Relaxed structures: Fm-3m TbAs(100) on Pnma Ir3Si4(100)

4 cells of TbAs(100) on 3 of Ir3Si4(100), with [001] along [001]; the film is strained by −0.6% and −4.9% in the plane and +0.9% along its normal. The learned potential PET-MAD placed the film on the substrate, for up to three pairs of terminations. DFT then relaxed up to 6 Å on each side of the interface, with the rest of the substrate held and the rest of the film rigid, and the same atoms of each slab alone.

The interface (16 As, 36 Ir, 48 Si and 16 Tb atoms), relaxed in r2SCAN+rVV10:
116
Lattice="0 5.7901 0 -11.073 0 0 0 0 43.2" pbc="T T F"
Si -10.154 0.451 7.134
Si -6.463 0.451 7.134
Si -2.772 0.451 7.134
Si -8.308 3.456 8.043
Si -4.617 3.456 8.043
Si -0.926 3.456 8.043
Ir -8.309 5.743 8.617
Ir -4.618 5.743 8.617
Ir -0.927 5.743 8.617
Ir -10.155 2.203 8.694
Ir -6.464 2.203 8.694
Ir -2.773 2.203 8.694
Si -10.155 4.491 9.628
Si -6.463 4.491 9.628
Si -2.772 4.491 9.628
Si -8.308 1.642 10.412
Si -4.617 1.642 10.412
Si -0.926 1.642 10.412
Ir -10.155 2.914 11.474
Ir -6.464 2.914 11.474
Ir -2.773 2.914 11.474
Ir -8.307 5.169 11.467
Ir -4.616 5.169 11.467
Ir -0.925 5.169 11.467
Si -10.152 0.644 12.036
Si -6.461 0.644 12.036
Si -2.77 0.644 12.036
Si -8.305 3.342 13.044
Si -4.614 3.342 13.044
Si -0.923 3.342 13.044
Si -8.305 0.152 13.819
Si -4.614 0.152 13.819
Si -0.923 0.152 13.819
Ir -10.15 1.764 14.164
Ir -6.459 1.764 14.164
Ir -2.768 1.764 14.164
Ir -8.305 4.026 15.348
Ir -4.614 4.026 15.348
Ir -0.923 4.026 15.348
Si -10.15 5.638 15.693
Si -6.459 5.638 15.693
Si -2.768 5.638 15.693
Si -10.15 2.448 16.467
Si -6.459 2.448 16.467
Si -2.768 2.448 16.467
Si -8.305 5.144 17.465
Si -4.614 5.144 17.465
Si -0.923 5.144 17.465
Ir -10.15 0.62 18.037
Ir -6.459 0.62 18.037
Ir -2.768 0.62 18.037
Ir -8.305 2.897 18.078
Ir -4.614 2.897 18.078
Ir -0.923 2.897 18.078
Si -10.15 4.149 19.094
Si -6.459 4.149 19.094
Si -2.768 4.149 19.094
Si -8.279 1.251 19.859
Si -4.614 1.289 19.884
Si -0.948 1.251 19.859
Ir -10.15 5.783 20.804
Ir -6.443 0.008 20.892
Ir -2.785 0.008 20.892
Ir -8.281 3.512 20.89
Ir -0.947 3.512 20.889
Ir -4.614 3.551 20.941
Si -10.15 2.25 21.43
Si -6.424 2.254 21.529
Si -2.804 2.254 21.529
Si -8.288 5.394 22.449
Si -0.94 5.395 22.448
Si -4.614 5.395 22.619
Si -8.276 2.748 23.195
Si -0.952 2.748 23.194
Si -4.613 2.878 23.354
Ir -10.15 1.144 23.483
Ir -6.412 1.362 23.674
Ir -2.814 1.362 23.674
Ir -8.613 4.675 24.632
Ir -0.614 4.676 24.63
Si -10.15 2.992 24.761
Ir -4.613 4.68 24.902
Si -6.623 3.361 25.071
Si -2.603 3.362 25.07
As -10.147 5.589 26.81
Tb -7.339 5.563 27.228
Tb -1.882 5.564 27.227
Tb -4.61 2.633 27.326
As -4.611 5.564 27.319
As -7.361 2.627 27.358
As -1.859 2.627 27.357
Tb -10.146 2.707 27.469
Tb -7.359 2.697 30.226
As -4.61 2.673 30.238
Tb -1.861 2.697 30.226
Tb -10.146 5.58 30.222
As -7.392 5.585 30.174
Tb -4.61 5.559 30.188
As -1.828 5.585 30.173
As -10.147 2.689 30.252
Tb -10.146 2.683 33.143
As -7.378 2.684 33.111
Tb -4.61 2.683 33.143
As -1.842 2.684 33.111
As -10.147 5.579 33.111
Tb -7.378 5.578 33.143
As -4.61 5.579 33.111
Tb -1.842 5.578 33.143
Tb -7.38 2.684 35.953
Tb -1.843 2.684 35.953
Tb -10.148 5.579 35.953
Tb -4.612 5.579 35.953
As -10.147 2.685 36.114
As -4.611 2.685 36.114
As -7.379 5.58 36.114
As -1.842 5.58 36.114

The strained slab of Fm-3m TbAs(100) alone (16 As and 16 Tb atoms), relaxed in r2SCAN+rVV10:
32
Lattice="0 5.7901 0 -11.073 0 0 0 0 22.4" pbc="T T F"
As -7.375 2.662 6.755
As -1.839 2.662 6.755
As -10.144 5.557 6.755
As -4.607 5.557 6.755
Tb -10.145 2.661 6.921
Tb -4.608 2.661 6.921
Tb -7.376 5.556 6.921
Tb -1.84 5.556 6.921
Tb -7.374 2.66 9.723
Tb -1.838 2.66 9.723
Tb -10.143 5.555 9.723
Tb -4.606 5.555 9.723
As -10.143 2.661 9.766
As -4.606 2.661 9.766
As -7.375 5.556 9.766
As -1.838 5.556 9.766
As -7.373 2.658 12.642
As -1.837 2.658 12.642
As -10.142 5.553 12.642
As -4.605 5.553 12.642
Tb -10.141 2.657 12.674
Tb -4.605 2.657 12.674
Tb -7.373 5.552 12.674
Tb -1.837 5.552 12.674
Tb -7.375 2.658 15.484
Tb -1.839 2.658 15.484
Tb -10.143 5.553 15.484
Tb -4.607 5.553 15.484
As -10.142 2.659 15.645
As -4.606 2.659 15.645
As -7.374 5.554 15.645
As -1.837 5.554 15.645

The interface (16 As, 36 Ir, 48 Si and 16 Tb atoms), relaxed in r2SCAN+rVV10:
116
Lattice="0 5.7901 0 -11.073 0 0 0 0 43.2" pbc="T T F"
Si -8.304 2.576 7.295
Si -4.613 2.576 7.295
Si -0.922 2.576 7.295
Ir -10.151 1.188 7.633
Ir -6.46 1.188 7.633
Ir -2.769 1.188 7.633
Ir -8.306 4.546 8.689
Ir -4.615 4.546 8.689
Ir -0.924 4.546 8.689
Si -10.152 3.057 9.028
Si -6.46 3.057 9.028
Si -2.769 3.057 9.028
Si -10.149 0.388 9.797
Si -6.458 0.388 9.797
Si -2.767 0.388 9.797
Si -8.303 3.535 10.797
Si -4.612 3.535 10.797
Si -0.921 3.535 10.797
Ir -8.307 0.01 11.419
Ir -4.616 0.01 11.419
Ir -0.925 0.01 11.419
Ir -10.151 2.257 11.381
Ir -6.46 2.257 11.381
Ir -2.769 2.257 11.381
Si -10.15 4.536 12.425
Si -6.459 4.536 12.425
Si -2.768 4.536 12.425
Si -8.305 1.641 13.178
Si -4.614 1.641 13.178
Si -0.923 1.641 13.178
Ir -10.15 2.893 14.194
Ir -6.459 2.893 14.194
Ir -2.768 2.893 14.194
Ir -8.305 5.17 14.235
Ir -4.614 5.17 14.235
Ir -0.923 5.17 14.235
Si -10.15 0.646 14.807
Si -6.459 0.646 14.807
Si -2.768 0.646 14.807
Si -8.305 3.342 15.805
Si -4.614 3.342 15.805
Si -0.923 3.342 15.805
Si -8.305 0.152 16.579
Si -4.614 0.152 16.579
Si -0.923 0.152 16.579
Ir -10.15 1.764 16.924
Ir -6.459 1.764 16.924
Ir -2.768 1.764 16.924
Ir -8.305 4.026 18.109
Ir -4.614 4.026 18.109
Ir -0.923 4.026 18.109
Si -10.15 5.638 18.453
Si -6.459 5.638 18.453
Si -2.768 5.638 18.453
Si -10.15 2.448 19.228
Si -6.459 2.448 19.228
Si -2.768 2.448 19.228
Si -8.305 5.147 20.227
Si -4.578 5.128 20.259
Si -0.959 5.128 20.259
Ir -8.305 2.862 20.679
Ir -10.176 0.601 20.789
Ir -6.434 0.601 20.789
Ir -2.769 0.61 20.866
Ir -4.577 2.891 20.877
Ir -0.96 2.891 20.877
Si -10.166 4.12 21.827
Si -6.445 4.121 21.826
Si -2.769 4.19 22.032
Si -8.306 1.28 22.456
Si -4.675 1.311 22.727
Si -0.865 1.311 22.726
Ir -8.306 3.418 23.358
Ir -9.95 5.784 23.625
Ir -6.663 5.784 23.626
Ir -4.657 3.591 23.713
Ir -0.885 3.591 23.713
Ir -2.77 0.181 23.816
Si -10.118 2.271 24.378
Si -6.494 2.27 24.379
Si -2.771 2.495 24.558
Si -4.785 5.552 25.006
Si -0.756 5.552 25.006
Si -8.307 4.753 25.121
Tb -8.308 1.237 26.558
As -2.771 3.312 27.111
Tb -5.513 3.44 27.064
Tb -0.03 3.439 27.064
Tb -2.771 0.464 27.223
As -5.529 0.577 27.155
As -0.013 0.576 27.155
As -8.308 3.989 27.307
As -8.308 0.646 29.977
As -5.541 3.431 30.029
Tb -2.772 3.387 30.046
As -0.003 3.431 30.029
Tb -11.067 0.544 30.069
Tb -5.549 0.544 30.069
As -2.772 0.492 30.084
Tb -8.308 3.503 30.089
Tb -8.308 0.55 32.982
Tb -2.772 0.55 32.982
As -5.54 0.551 32.95
As -0.003 0.551 32.95
As -8.308 3.446 32.95
Tb -5.54 3.445 32.982
As -2.772 3.446 32.95
Tb -0.003 3.445 32.982
Tb -5.542 0.551 35.792
Tb -0.005 0.551 35.792
Tb -8.31 3.446 35.792
Tb -2.773 3.446 35.792
As -8.309 0.551 35.953
As -2.772 0.551 35.953
As -5.541 3.446 35.953
As -0.004 3.446 35.953

The interface (16 As, 36 Ir, 48 Si and 16 Tb atoms), relaxed in r2SCAN+rVV10:
116
Lattice="0 5.7901 0 -11.073 0 0 0 0 43.2" pbc="T T F"
Si -8.31 1.752 7.192
Si -4.619 1.752 7.192
Si -0.928 1.752 7.192
Ir -10.156 2.943 8.124
Ir -6.465 2.943 8.124
Ir -2.774 2.943 8.124
Ir -8.313 5.164 8.076
Ir -4.622 5.164 8.076
Ir -0.931 5.164 8.076
Si -10.158 0.625 8.517
Si -6.467 0.625 8.517
Si -2.776 0.625 8.517
Si -8.308 3.32 9.649
Si -4.617 3.32 9.649
Si -0.926 3.32 9.649
Si -8.307 0.152 10.362
Si -4.616 0.152 10.362
Si -0.925 0.152 10.362
Ir -10.152 1.72 10.752
Ir -6.461 1.72 10.752
Ir -2.77 1.72 10.752
Ir -8.306 4.027 11.927
Ir -4.615 4.027 11.927
Ir -0.924 4.027 11.927
Si -10.15 5.638 12.272
Si -6.459 5.638 12.272
Si -2.768 5.638 12.272
Si -10.15 2.448 13.047
Si -6.459 2.448 13.047
Si -2.768 2.448 13.047
Si -8.305 5.144 14.044
Si -4.614 5.144 14.044
Si -0.923 5.144 14.044
Ir -10.15 0.62 14.617
Ir -6.459 0.62 14.617
Ir -2.768 0.62 14.617
Ir -8.305 2.897 14.657
Ir -4.614 2.897 14.657
Ir -0.923 2.897 14.657
Si -10.15 4.149 15.673
Si -6.459 4.149 15.673
Si -2.768 4.149 15.673
Si -8.305 1.254 16.427
Si -4.614 1.254 16.427
Si -0.923 1.254 16.427
Ir -10.15 0.002 17.442
Ir -6.459 0.002 17.442
Ir -2.768 0.002 17.442
Ir -8.305 3.515 17.483
Ir -4.614 3.515 17.483
Ir -0.923 3.515 17.483
Si -10.15 2.249 18.055
Si -6.459 2.249 18.055
Si -2.768 2.249 18.055
Si -8.305 5.343 19.053
Si -4.614 5.343 19.053
Si -0.923 5.343 19.053
Si -4.614 2.731 19.834
Si -0.921 2.731 19.834
Si -8.305 2.771 19.835
Ir -2.768 1.143 20.198
Ir -10.131 1.158 20.167
Ir -6.478 1.158 20.167
Ir -4.572 4.586 21.339
Ir -0.963 4.587 21.339
Ir -8.304 4.758 21.362
Si -10.117 3.117 21.697
Si -6.492 3.116 21.697
Si -2.768 3.05 21.768
Si -10.033 0.472 22.47
Si -6.577 0.471 22.471
Si -2.767 0.524 22.518
Si -4.707 3.47 23.581
Si -0.826 3.47 23.582
Si -8.303 3.912 23.615
Ir -4.723 0.058 23.945
Ir -0.811 0.057 23.948
Ir -9.932 2.325 23.984
Ir -6.675 2.326 23.985
Ir -2.767 2.347 24.203
Si -2.768 4.739 24.606
Ir -8.301 0.135 24.816
Si -10.25 4.564 25.11
Si -6.353 4.562 25.11
Tb -5.52 1.285 26.859
Tb -0.003 1.284 26.863
As -2.762 1.443 26.947
As -8.298 1.225 27.14
Tb -8.299 4.079 27.31
As -11.065 4.17 27.31
As -5.533 4.171 27.31
Tb -2.762 4.222 27.325
As -11.071 1.307 30.033
As -5.526 1.308 30.033
Tb -2.762 1.338 30.018
Tb -8.298 1.264 30.058
Tb -11.053 4.211 30.142
As -8.299 4.169 30.15
Tb -5.544 4.211 30.141
As -2.762 4.239 30.117
Tb -11.067 1.314 33.024
As -8.299 1.315 32.992
Tb -5.53 1.314 33.024
As -2.762 1.315 32.992
As -11.067 4.21 32.992
Tb -8.298 4.209 33.024
As -5.53 4.21 32.992
Tb -2.762 4.209 33.024
Tb -8.3 1.315 35.834
Tb -2.764 1.315 35.834
Tb -11.069 4.21 35.834
Tb -5.532 4.21 35.834
As -11.067 1.316 35.995
As -5.531 1.316 35.995
As -8.299 4.211 35.995
As -2.763 4.211 35.995
